Relaxed crystal structures

Rh5B4 (P63/mmc), relaxed in PBE:
{"group": "P6_3/mmc", "cell": {"a": 3.326, "c": 20.523}, "sites": [["Rh", "2c", "1/3", "2/3", 0.25], ["Rh", "4e", 0, 0, 0.1477], ["Rh", "4f", "1/3", "2/3", 0.0476], ["B", "4f", "1/3", "2/3", 0.5863], ["B", "4f", "1/3", "2/3", 0.6965]]}

TaWB2 (Pmmn), relaxed in PBE:
{"group": "Pmmn", "origin": 2, "cell": {"a": 3.131, "b": 3.247, "c": 8.584}, "sites": [["Ta", "2a", 0.25, 0.25, 0.8917], ["W", "2b", 0.25, 0.75, 0.3984], ["B", "2a", 0.25, 0.25, 0.1946], ["B", "2b", 0.25, 0.75, 0.6859]]}
